Relaxed crystal structures

TbRe4Si2 (Cmmm), relaxed in r2SCAN:
{"group": "Cmmm", "cell": {"a": 4.106, "b": 13.872, "c": 4.063}, "sites": [["Tb", "2a", 0, 0, 0], ["Re", "4j", 0, 0.1878, 0.5], ["Re", "4i", 0, 0.3052, 0], ["Si", "4j", 0, 0.4128, 0.5]]}

Re2Si (I4/mmm), relaxed in r2SCAN:
{"group": "I4/mmm", "cell": {"a": 2.914, "c": 9.507}, "sites": [["Si", "2a", 0, 0, 0], ["Re", "4e", 0, 0, 0.342]]}
